Relaxed structures from a DFT study of Mn at the coincidence interface of Ir(111) with Ti-terminated TiN(111)

They can include metastable forms and reference structures, such as a clean host or a free molecule. Learned potentials proposed many of the starting structures, and made any amorphous part.

A periodic cell (Ir95MnN39Ti52, net moment 3.2 μB), relaxed in r2SCAN with the first 42 atoms held:
187
Lattice="10.8748 0 0 -5.4374 9.4178 0 5.4374 -3.1393 22.7769" pbc="T T T"
N 8.325 -2.415 18.509
N 11.258 -1.698 18.538
N 14.237 -1.001 18.509
N 6.295 -0.256 18.518
N 9.211 0.513 18.538
N 12.149 1.181 18.538
N 10.056 3.412 18.509
N 2.066 4.091 18.518
N 7.945 5.579 18.518
N -0.002 6.277 18.484
N 4.222 1.892 18.575
N 7.121 2.71 18.575
N 4.963 4.812 18.575
Ti 12.946 -2.128 19.702
Ti 5.066 -1.48 19.694
Ti 7.995 -0.733 19.702
Ti 10.873 -0.001 19.678
Ti 2.955 0.66 19.691
Ti 5.984 1.402 19.691
Ti 8.822 2.229 19.691
Ti 11.678 2.857 19.702
Ti 3.658 3.531 19.691
Ti 6.664 4.481 19.691
Ti 9.62 5.127 19.694
Ti 1.621 5.767 19.694
Ti 4.53 6.526 19.691
Ir 9.544 -0.803 21.832
Ir 12.232 -0.751 21.832
Ir 10.843 1.551 21.832
Ir -0.002 6.277 21.841
Ir 4.015 -0.765 21.875
Ir 6.721 -0.771 21.879
Ir 8.104 1.493 21.891
Ir 2.676 1.65 21.891
Ir 9.526 3.86 21.875
Ir 1.407 3.979 21.879
Ir 8.178 6.206 21.879
Ir 2.766 6.319 21.875
Ir 5.526 6.272 21.891
Ir 5.365 1.597 22.014
Ir 6.806 3.848 22.014
Ir 4.136 3.97 22.014
Ir -0.025 1.555 1.378
Ir 2.701 1.567 1.37
Ir 5.458 1.567 1.365
Ir 8.161 1.553 1.367
Ir -1.401 3.92 1.41
Ir 1.318 3.895 1.398
Ir 4.064 3.9 1.364
Ir 6.776 3.94 1.371
Ir 2.738 6.239 1.406
Ir -2.725 6.326 1.404
Ir -0.001 6.277 1.442
Ir 5.441 6.29 1.369
Ir 1.397 8.611 1.4
Ir 4.095 8.618 1.38
Ir -4.081 8.656 1.379
Ir -1.341 8.667 1.404
Ir 1.353 0.791 3.592
Ir 4.075 0.8 3.598
Ir 6.796 0.782 3.597
Ir 9.508 0.774 3.592
Ir -0.028 3.131 3.593
Ir 2.713 3.132 3.597
Ir 5.439 3.14 3.583
Ir 8.136 3.132 3.598
Ir -1.374 5.495 3.611
Ir 1.361 5.477 3.611
Ir 4.085 5.478 3.599
Ir 6.792 5.495 3.596
Ir 2.732 7.832 3.599
Ir 5.441 7.846 3.592
Ir -2.72 7.862 3.596
Ir 0.005 7.856 3.611
Ir 2.717 0.009 5.821
Ir 5.446 0.01 5.816
Ir 8.168 0.003 5.814
Ir 10.878 0.001 5.821
Ir 1.355 2.335 5.812
Ir 4.074 2.34 5.826
Ir 6.793 2.361 5.815
Ir 9.509 2.355 5.81
Ir -0.012 4.692 5.802
Ir 2.714 4.675 5.818
Ir 5.425 4.701 5.819
Ir 8.134 4.719 5.815
Ir -1.372 7.077 5.801
Ir 1.366 7.056 5.803
Ir 4.077 7.055 5.819
Ir 6.784 7.075 5.811
Ir 4.118 -0.764 8.007
Ir 6.832 -0.788 8.005
Ir 9.527 -0.808 8.044
Ir 12.234 -0.764 8.041
Ir 5.463 1.573 8.027
Ir 8.143 1.578 8.041
Ir 10.833 1.565 8.038
Ir 1.333 3.881 8.004
Ir 4.071 3.889 8.026
Ir 6.767 3.93 8.03
Ir 9.474 3.936 8.009
Ir 2.715 6.219 8.014
Ir -0.006 6.273 7.968
Ir 5.423 6.258 8.041
Ir 8.13 6.32 8.003
Mn 2.722 1.551 8.072
Ir 1.294 5.439 10.182
Ir -1.377 5.565 10.167
Ir 0.067 7.813 10.174
Ir 4.162 0.765 10.326
Ir 6.857 0.757 10.315
Ir -0.083 3.134 10.285
Ir 2.676 3.071 10.322
Ir 5.425 3.13 10.338
Ir 8.129 3.2 10.298
Ir 4.02 5.432 10.312
Ir 6.78 5.554 10.304
Ir 2.75 7.765 10.284
Ir -2.675 7.933 10.285
Ir 9.509 0.743 10.352
Ir 1.315 0.796 10.364
Ir 5.457 7.859 10.353
Ti 4.891 -1.408 12.494
Ti 7.92 -0.664 12.495
Ti 10.877 -0.001 12.502
Ti 2.873 0.742 12.478
Ti 5.805 1.474 12.493
Ti 8.796 2.124 12.482
Ti 0.898 2.888 12.503
Ti 3.811 3.649 12.491
Ti 6.688 4.286 12.487
Ti 9.648 4.936 12.491
Ti 1.775 5.883 12.497
Ti 4.632 6.555 12.483
Ti 7.489 7.185 12.49
N 9.598 -1.185 13.645
N 12.535 -0.518 13.646
N 10.485 1.696 13.647
N 0.471 4.603 13.613
N -1.688 6.706 13.608
N 1.213 7.524 13.611
N 4.575 0.253 13.664
N 7.509 0.996 13.675
N 2.543 2.416 13.68
N 5.433 3.139 13.698
N 8.364 3.837 13.662
N 3.367 5.325 13.67
N 6.253 6.002 13.673
Ti 6.263 -0.233 14.846
Ti 2.101 4.11 14.846
Ti 7.943 5.54 14.841
Ti -0.003 6.278 14.807
Ti 11.276 -1.699 14.869
Ti 3.329 -0.977 14.851
Ti 9.201 0.499 14.866
Ti 12.142 1.196 14.866
Ti 4.185 1.926 14.86
Ti 7.11 2.666 14.857
Ti 10.05 3.374 14.855
Ti 5.009 4.827 14.86
Ti 2.924 7.021 14.855
N 12.956 -2.187 16.085
N 5.013 -1.454 16.073
N 7.939 -0.712 16.087
N 10.873 -0.001 16.091
N 2.932 0.709 16.099
N 5.857 1.452 16.111
N 8.789 2.185 16.098
N 11.724 2.895 16.086
N 3.765 3.616 16.111
N 6.686 4.346 16.11
N 9.622 5.069 16.073
N 1.669 5.8 16.075
N 4.584 6.519 16.099
Ti 6.684 -1.927 17.325
Ti 9.605 -1.199 17.316
Ti 12.545 -0.501 17.317
Ti 4.609 0.231 17.341
Ti 7.542 0.976 17.33
Ti 10.469 1.695 17.316
Ti 2.508 2.395 17.331
Ti 8.365 3.876 17.34
Ti 0.425 4.588 17.325
Ti 3.333 5.307 17.34
Ti 6.256 6.043 17.33
Ti 9.197 6.75 17.324
Ti 5.436 3.137 17.377

A periodic cell (Ir95MnN39Ti52, net moment 3.2 μB), relaxed in r2SCAN with the first 42 atoms held:
187
Lattice="10.8748 0 0 -5.4374 9.4178 0 5.4374 -3.1393 22.7769" pbc="T T T"
N 8.325 -2.415 18.509
N 11.258 -1.698 18.538
N 14.237 -1.001 18.509
N 6.295 -0.256 18.518
N 9.211 0.513 18.538
N 12.149 1.181 18.538
N 10.056 3.412 18.509
N 2.066 4.091 18.518
N 7.945 5.579 18.518
N -0.002 6.277 18.484
N 4.222 1.892 18.575
N 7.121 2.71 18.575
N 4.963 4.812 18.575
Ti 12.946 -2.128 19.702
Ti 5.066 -1.48 19.694
Ti 7.995 -0.733 19.702
Ti 10.873 -0.001 19.678
Ti 2.955 0.66 19.691
Ti 5.984 1.402 19.691
Ti 8.822 2.229 19.691
Ti 11.678 2.857 19.702
Ti 3.658 3.531 19.691
Ti 6.664 4.481 19.691
Ti 9.62 5.127 19.694
Ti 1.621 5.767 19.694
Ti 4.53 6.526 19.691
Ir 9.544 -0.803 21.832
Ir 12.232 -0.751 21.832
Ir 10.843 1.551 21.832
Ir -0.002 6.277 21.841
Ir 4.015 -0.765 21.875
Ir 6.721 -0.771 21.879
Ir 8.104 1.493 21.891
Ir 2.676 1.65 21.891
Ir 9.526 3.86 21.875
Ir 1.407 3.979 21.879
Ir 8.178 6.206 21.879
Ir 2.766 6.319 21.875
Ir 5.526 6.272 21.891
Ir 5.365 1.597 22.014
Ir 6.806 3.848 22.014
Ir 4.136 3.97 22.014
Ir -0.025 1.56 1.378
Ir 2.698 1.568 1.371
Ir 5.461 1.568 1.371
Ir 8.161 1.557 1.365
Ir -1.406 3.924 1.405
Ir 1.317 3.899 1.399
Ir 4.064 3.906 1.372
Ir 6.781 3.945 1.367
Ir 2.737 6.242 1.404
Ir -2.726 6.325 1.4
Ir -0.003 6.28 1.442
Ir 5.442 6.292 1.367
Ir 1.398 8.613 1.398
Ir 4.095 8.621 1.382
Ir -4.081 8.658 1.378
Ir -1.342 8.669 1.405
Ir 1.355 0.797 3.585
Ir 4.077 0.801 3.599
Ir 6.793 0.788 3.589
Ir 9.508 0.776 3.59
Ir -0.023 3.132 3.6
Ir 2.712 3.138 3.597
Ir 5.434 3.139 3.593
Ir 8.137 3.135 3.599
Ir -1.374 5.499 3.61
Ir 1.361 5.484 3.61
Ir 4.088 5.476 3.588
Ir 6.791 5.499 3.597
Ir 2.735 7.838 3.599
Ir -2.723 7.87 3.601
Ir 0.007 7.858 3.61
Ir 5.439 7.85 3.593
Ir 2.713 0.006 5.814
Ir 5.456 0.012 5.81
Ir 8.171 0.003 5.811
Ir 10.864 0 5.821
Ir 1.351 2.337 5.812
Ir 4.079 2.348 5.824
Ir 9.508 2.349 5.817
Ir 6.797 2.36 5.815
Ir -0.01 4.702 5.802
Ir 2.718 4.694 5.809
Ir 5.422 4.713 5.819
Ir 8.134 4.723 5.813
Ir -1.369 7.08 5.803
Ir 1.375 7.067 5.804
Ir 4.075 7.068 5.819
Ir 6.771 7.082 5.82
Ir 4.114 -0.754 8.01
Ir 6.84 -0.782 7.999
Ir 12.24 -0.762 8.043
Ir 2.723 1.571 8.044
Ir 5.461 1.581 8.03
Ir 8.146 1.593 8.037
Ir 10.85 1.578 8.04
Ir 1.336 3.893 8.005
Ir 4.074 3.907 8.03
Ir 6.774 3.937 8.03
Ir 9.472 3.944 8.01
Ir 2.714 6.229 8.005
Ir -0.001 6.284 7.968
Ir 5.427 6.262 8.039
Ir 8.127 6.321 8.004
Mn 9.529 -0.798 8.07
Ir 1.294 5.451 10.177
Ir -1.375 5.569 10.166
Ir 0.068 7.822 10.173
Ir 1.313 0.797 10.344
Ir 4.149 0.771 10.303
Ir 6.864 0.757 10.299
Ir 2.664 3.104 10.307
Ir 5.437 3.143 10.341
Ir -0.093 3.151 10.297
Ir 8.131 3.211 10.307
Ir 4.029 5.455 10.298
Ir 6.787 5.558 10.309
Ir 2.757 7.77 10.306
Ir -2.668 7.924 10.293
Ir 9.505 0.755 10.354
Ir 5.48 7.861 10.386
Ti 4.889 -1.412 12.494
Ti 7.919 -0.663 12.496
Ti 10.872 -0.012 12.512
Ti 2.877 0.727 12.479
Ti 5.805 1.473 12.487
Ti 8.806 2.118 12.477
Ti 0.901 2.884 12.495
Ti 3.814 3.642 12.488
Ti 6.69 4.284 12.489
Ti 9.644 4.933 12.493
Ti 1.771 5.874 12.5
Ti 4.625 6.55 12.494
Ti 7.485 7.183 12.495
N 12.533 -0.519 13.647
N 10.488 1.692 13.646
N 0.471 4.598 13.611
N -1.689 6.702 13.61
N 1.212 7.519 13.609
N 9.595 -1.187 13.651
N 4.575 0.25 13.664
N 7.509 0.996 13.673
N 2.546 2.41 13.674
N 5.436 3.134 13.697
N 8.364 3.832 13.664
N 3.367 5.319 13.668
N 6.252 6 13.675
Ti 6.26 -0.237 14.843
Ti 2.102 4.105 14.845
Ti 7.941 5.537 14.844
Ti -0.005 6.274 14.809
Ti 11.277 -1.701 14.871
Ti 3.329 -0.982 14.852
Ti 9.201 0.496 14.868
Ti 12.142 1.195 14.869
Ti 4.187 1.921 14.859
Ti 7.112 2.663 14.857
Ti 10.052 3.371 14.853
Ti 5.009 4.823 14.86
Ti 2.923 7.018 14.855
N 12.956 -2.189 16.087
N 5.013 -1.456 16.074
N 7.938 -0.714 16.086
N 10.873 -0.003 16.093
N 2.933 0.708 16.098
N 5.857 1.45 16.11
N 8.79 2.183 16.098
N 11.725 2.894 16.086
N 3.765 3.614 16.111
N 6.685 4.343 16.111
N 9.622 5.067 16.074
N 1.668 5.797 16.074
N 4.583 6.517 16.1
Ti 6.684 -1.928 17.325
Ti 9.605 -1.2 17.317
Ti 12.545 -0.502 17.317
Ti 4.608 0.23 17.34
Ti 7.541 0.975 17.331
Ti 10.469 1.694 17.316
Ti 2.509 2.394 17.331
Ti 8.366 3.875 17.34
Ti 0.425 4.587 17.325
Ti 3.333 5.305 17.341
Ti 6.256 6.041 17.331
Ti 9.197 6.749 17.326
Ti 5.436 3.137 17.376

A periodic cell (Ir95MnN39Ti52, net moment 3.2 μB), relaxed in r2SCAN with the first 42 atoms held:
187
Lattice="10.8748 0 0 -5.4374 9.4178 0 5.4374 -3.1393 22.7769" pbc="T T T"
N 8.325 -2.415 18.509
N 11.258 -1.698 18.538
N 14.237 -1.001 18.509
N 6.295 -0.256 18.518
N 9.211 0.513 18.538
N 12.149 1.181 18.538
N 10.056 3.412 18.509
N 2.066 4.091 18.518
N 7.945 5.579 18.518
N -0.002 6.277 18.484
N 4.222 1.892 18.575
N 7.121 2.71 18.575
N 4.963 4.812 18.575
Ti 12.946 -2.128 19.702
Ti 5.066 -1.48 19.694
Ti 7.995 -0.733 19.702
Ti 10.873 -0.001 19.678
Ti 2.955 0.66 19.691
Ti 5.984 1.402 19.691
Ti 8.822 2.229 19.691
Ti 11.678 2.857 19.702
Ti 3.658 3.531 19.691
Ti 6.664 4.481 19.691
Ti 9.62 5.127 19.694
Ti 1.621 5.767 19.694
Ti 4.53 6.526 19.691
Ir 9.544 -0.803 21.832
Ir 12.232 -0.751 21.832
Ir 10.843 1.551 21.832
Ir -0.002 6.277 21.841
Ir 4.015 -0.765 21.875
Ir 6.721 -0.771 21.879
Ir 8.104 1.493 21.891
Ir 2.676 1.65 21.891
Ir 9.526 3.86 21.875
Ir 1.407 3.979 21.879
Ir 8.178 6.206 21.879
Ir 2.766 6.319 21.875
Ir 5.526 6.272 21.891
Ir 5.365 1.597 22.014
Ir 6.806 3.848 22.014
Ir 4.136 3.97 22.014
Ir -0.026 1.562 1.379
Ir 2.7 1.573 1.367
Ir 5.458 1.574 1.365
Ir 8.159 1.56 1.367
Ir -1.408 3.927 1.405
Ir 1.317 3.901 1.399
Ir 4.063 3.905 1.367
Ir 6.779 3.948 1.366
Ir 2.737 6.245 1.405
Ir -2.727 6.328 1.404
Ir -0.004 6.282 1.442
Ir 5.44 6.295 1.369
Ir 1.396 8.616 1.399
Ir 4.094 8.624 1.379
Ir -4.082 8.661 1.38
Ir -1.343 8.673 1.405
Ir 1.348 0.8 3.588
Ir 4.077 0.808 3.594
Ir 6.796 0.79 3.596
Ir 9.505 0.783 3.591
Ir -0.025 3.138 3.598
Ir 2.71 3.143 3.598
Ir 5.432 3.145 3.59
Ir 8.135 3.14 3.597
Ir -1.376 5.504 3.609
Ir 1.359 5.488 3.607
Ir 4.083 5.489 3.596
Ir 6.789 5.503 3.596
Ir 2.73 7.843 3.599
Ir -2.724 7.877 3.601
Ir 0.004 7.864 3.608
Ir 5.437 7.855 3.589
Ir 2.713 0.007 5.802
Ir 5.449 0.018 5.812
Ir 8.167 0.014 5.813
Ir 10.869 0.011 5.82
Ir 1.35 2.351 5.814
Ir 4.075 2.357 5.82
Ir 6.794 2.372 5.819
Ir 9.507 2.366 5.815
Ir -0.021 4.715 5.791
Ir 2.711 4.696 5.813
Ir 5.429 4.721 5.808
Ir 8.133 4.731 5.809
Ir -1.372 7.086 5.798
Ir 1.364 7.068 5.802
Ir 4.071 7.067 5.818
Ir 6.778 7.083 5.81
Ir 6.833 -0.772 8.006
Ir 9.524 -0.796 8.049
Ir 4.104 -0.741 8.01
Ir 12.239 -0.75 8.038
Ir 2.724 1.58 8.031
Ir 5.451 1.594 8.032
Ir 8.144 1.595 8.043
Ir 10.846 1.586 8.049
Ir 1.327 3.9 8.017
Ir 4.076 3.909 8.034
Ir 6.768 3.951 8.029
Ir 9.468 3.961 8.007
Ir 2.71 6.235 8.016
Ir -0.015 6.293 7.965
Ir 5.418 6.273 8.039
Ir 8.122 6.328 8.007
Mn 2.657 3.123 10.171
Ir 1.276 5.47 10.175
Ir -1.384 5.587 10.175
Ir 0.053 7.847 10.175
Ir 4.145 0.803 10.315
Ir 6.852 0.784 10.31
Ir 5.445 3.149 10.345
Ir -0.116 3.159 10.296
Ir 8.123 3.231 10.315
Ir 3.994 5.427 10.313
Ir 6.761 5.569 10.311
Ir 2.747 7.772 10.29
Ir -2.68 7.959 10.296
Ir 1.33 0.84 10.356
Ir 9.515 0.765 10.354
Ir 5.463 7.89 10.36
Ti 4.9 -1.429 12.504
Ti 7.918 -0.671 12.495
Ti 10.868 -0.013 12.513
Ti 2.87 0.702 12.484
Ti 5.803 1.468 12.494
Ti 8.79 2.117 12.484
Ti 0.886 2.873 12.499
Ti 3.834 3.647 12.517
Ti 6.698 4.284 12.495
Ti 9.65 4.927 12.493
Ti 1.79 5.857 12.495
Ti 4.641 6.546 12.483
Ti 7.495 7.175 12.49
N 9.596 -1.192 13.648
N 12.532 -0.53 13.65
N 10.484 1.692 13.649
N 0.474 4.592 13.615
N -1.683 6.695 13.615
N 1.22 7.509 13.611
N 4.578 0.238 13.667
N 7.507 0.99 13.68
N 2.553 2.403 13.655
N 5.434 3.133 13.7
N 8.367 3.83 13.669
N 3.379 5.316 13.674
N 6.258 5.998 13.679
Ti 6.266 -0.24 14.846
Ti 2.105 4.095 14.843
Ti 7.947 5.535 14.846
Ti 0.003 6.267 14.812
Ti 11.278 -1.704 14.87
Ti 3.331 -0.988 14.858
Ti 9.199 0.494 14.87
Ti 12.148 1.197 14.859
Ti 4.183 1.915 14.858
Ti 7.109 2.661 14.861
Ti 10.05 3.366 14.857
Ti 5.014 4.821 14.867
Ti 2.93 7.01 14.852
N 12.957 -2.191 16.088
N 5.016 -1.46 16.075
N 7.94 -0.718 16.087
N 10.874 -0.003 16.091
N 2.933 0.705 16.098
N 5.856 1.448 16.111
N 8.789 2.18 16.099
N 11.726 2.891 16.087
N 3.765 3.61 16.111
N 6.688 4.342 16.114
N 9.625 5.065 16.076
N 1.672 5.793 16.074
N 4.586 6.516 16.101
Ti 6.685 -1.929 17.326
Ti 9.604 -1.202 17.32
Ti 12.545 -0.503 17.317
Ti 4.61 0.228 17.341
Ti 7.542 0.975 17.331
Ti 10.471 1.692 17.315
Ti 2.509 2.392 17.332
Ti 8.366 3.874 17.341
Ti 0.426 4.586 17.325
Ti 3.332 5.305 17.341
Ti 6.257 6.041 17.331
Ti 9.198 6.748 17.328
Ti 5.436 3.135 17.378

A slab (Ir95MnN39Ti52, net moment 11.3 μB), relaxed in r2SCAN with the first 42 atoms held:
187
Lattice="10.8748 0 0 -5.4374 9.4178 0 0 0 33.45" pbc="T T F"
N 9.21 0.513 12.511
N 1.273 1.18 12.511
N 4.221 1.892 12.548
N 7.12 2.71 12.548
N -0.82 3.412 12.482
N 2.065 4.091 12.491
N 4.962 4.812 12.548
N -2.931 5.579 12.491
N -0.003 6.277 12.458
N 2.887 7.002 12.482
N 5.82 7.72 12.511
N -2.076 8.417 12.482
N 0.857 9.162 12.491
Ti 2.953 0.66 13.664
Ti 5.983 1.402 13.664
Ti 8.821 2.228 13.664
Ti 0.802 2.857 13.676
Ti 3.657 3.531 13.664
Ti 6.663 4.481 13.664
Ti -1.256 5.127 13.667
Ti 1.619 5.767 13.667
Ti 4.529 6.525 13.664
Ti -3.367 7.29 13.676
Ti -0.372 7.937 13.667
Ti 2.556 8.684 13.676
Ti 5.435 9.417 13.651
Ir -0.034 1.551 15.805
Ir -1.351 3.859 15.848
Ir -0.003 6.277 15.814
Ir 2.764 6.319 15.848
Ir 4.106 8.614 15.805
Ir -4.081 8.667 15.805
Ir -1.423 8.653 15.848
Ir 8.103 1.493 15.865
Ir 2.675 1.649 15.865
Ir 1.406 3.979 15.853
Ir -2.698 6.206 15.853
Ir 5.525 6.271 15.865
Ir 1.283 8.647 15.853
Ir 5.364 1.596 15.988
Ir 6.804 3.847 15.988
Ir 4.135 3.97 15.988
Ti 2.924 0.725 6.504
Ti 5.852 1.449 6.509
Ti 8.779 2.172 6.504
Ti 0.834 2.896 6.503
Ti 3.762 3.62 6.509
Ti 6.687 4.345 6.509
Ti -1.259 5.068 6.503
Ti 1.672 5.795 6.503
Ti 4.598 6.518 6.504
Ti -3.351 7.243 6.503
Ti -0.423 7.97 6.503
Ti 2.506 8.693 6.503
Ti 5.434 9.417 6.5
N 4.599 0.241 7.616
N 7.526 0.969 7.615
N -0.419 1.69 7.611
N 2.51 2.411 7.615
N 5.434 3.138 7.619
N 8.36 3.863 7.616
N 0.416 4.585 7.611
N 3.343 5.31 7.615
N 6.267 6.034 7.615
N -1.678 6.76 7.611
N 1.252 7.487 7.611
N 4.178 8.21 7.61
N -3.768 8.931 7.611
Ti 9.199 0.485 8.818
Ti 1.254 1.204 8.817
Ti 4.184 1.93 8.83
Ti 7.106 2.66 8.829
Ti -0.842 3.381 8.82
Ti 2.087 4.098 8.819
Ti 5.013 4.825 8.83
Ti -2.935 5.557 8.818
Ti -0.003 6.277 8.812
Ti 2.925 6.998 8.82
Ti 5.849 7.725 8.818
Ti -2.091 8.452 8.82
Ti 0.839 9.177 8.819
N 2.929 0.716 10.067
N 5.856 1.452 10.076
N 8.784 2.179 10.066
N 0.84 2.892 10.06
N 3.763 3.615 10.076
N 6.683 4.346 10.076
N -1.259 5.07 10.055
N 1.67 5.793 10.055
N 4.589 6.518 10.066
N -3.356 7.239 10.06
N -0.421 7.968 10.055
N 2.506 8.7 10.06
N 5.434 9.416 10.064
Ti 4.613 0.233 11.319
Ti 7.543 0.978 11.313
Ti -0.409 1.695 11.297
Ti 2.509 2.391 11.312
Ti 8.36 3.878 11.319
Ti 0.423 4.586 11.309
Ti 3.33 5.301 11.319
Ti 6.251 6.044 11.312
Ti -1.68 6.753 11.309
Ti 1.249 7.492 11.309
Ti 4.168 8.217 11.297
Ti -3.768 8.919 11.297
Ti 5.434 3.137 11.352
Ir 1.343 0.805 18.111
Ir 9.502 0.764 18.112
Ir 0.006 3.152 18.117
Ir 2.712 3.184 18.15
Ir -1.343 5.48 18.134
Ir 1.358 5.517 18.134
Ir 6.835 5.472 18.148
Ir -2.713 7.832 18.115
Ir -0.025 7.835 18.135
Ir 2.699 7.848 18.115
Ir 5.457 7.848 18.118
Ir 4.029 0.779 18.159
Ir 6.761 0.757 18.156
Ir 5.435 3.146 18.197
Ir 8.177 3.103 18.155
Ir 4.093 5.531 18.153
Ir 8.15 0.001 20.338
Ir -1.349 2.341 20.344
Ir 1.359 2.353 20.342
Ir 0.008 4.705 20.343
Ir -1.371 7.054 20.343
Ir 1.355 7.072 20.343
Ir 4.082 7.08 20.346
Ir 6.791 7.061 20.344
Ir -2.735 9.413 20.34
Ir 5.435 9.414 20.335
Ir 6.795 2.344 20.363
Ir 4.068 2.356 20.362
Ir -2.709 4.694 20.353
Ir 2.724 4.727 20.353
Ir 5.443 4.711 20.36
Ir -0.022 9.414 20.352
Ir -0.001 1.554 22.579
Ir 2.712 1.565 22.577
Ir 5.435 1.565 22.576
Ir 8.159 1.565 22.576
Ir -1.359 3.92 22.57
Ir 1.357 3.921 22.569
Ir 4.074 3.925 22.576
Ir 6.797 3.924 22.577
Ir -2.73 6.282 22.574
Ir -0.002 6.278 22.564
Ir 2.726 6.286 22.573
Ir 5.435 6.283 22.58
Ir -4.083 8.631 22.579
Ir -1.365 8.63 22.57
Ir 1.359 8.631 22.569
Ir 4.078 8.634 22.579
Ir 1.357 0.775 24.786
Ir 4.076 0.782 24.776
Ir 6.795 0.783 24.775
Ir 9.517 0.776 24.786
Ir 0.001 3.134 24.781
Ir 2.716 3.139 24.777
Ir 5.435 3.136 24.777
Ir 8.157 3.137 24.778
Ir -1.362 5.492 24.778
Ir 1.36 5.496 24.778
Ir 4.081 5.498 24.782
Ir 6.79 5.496 24.783
Ir -2.728 7.847 24.782
Ir -0.003 7.845 24.774
Mn 5.435 7.847 24.791
Ir 2.723 7.851 24.782
Ir 1.364 2.353 26.949
Ir 4.075 2.353 26.947
Ir 6.797 2.354 26.947
Ir 9.512 2.353 26.95
Ir 0 4.707 26.946
Ir 2.719 4.705 26.947
Ir 5.435 4.717 26.945
Ir 8.154 4.703 26.947
Ir -1.359 7.063 26.945
Ir 1.355 7.066 26.946
Ir 4.089 7.07 26.935
Ir 6.781 7.068 26.936
Ir -2.729 9.409 26.946
Ir -0.002 9.414 26.945
Ir 2.726 9.413 26.946
Ir 5.436 9.4 26.938
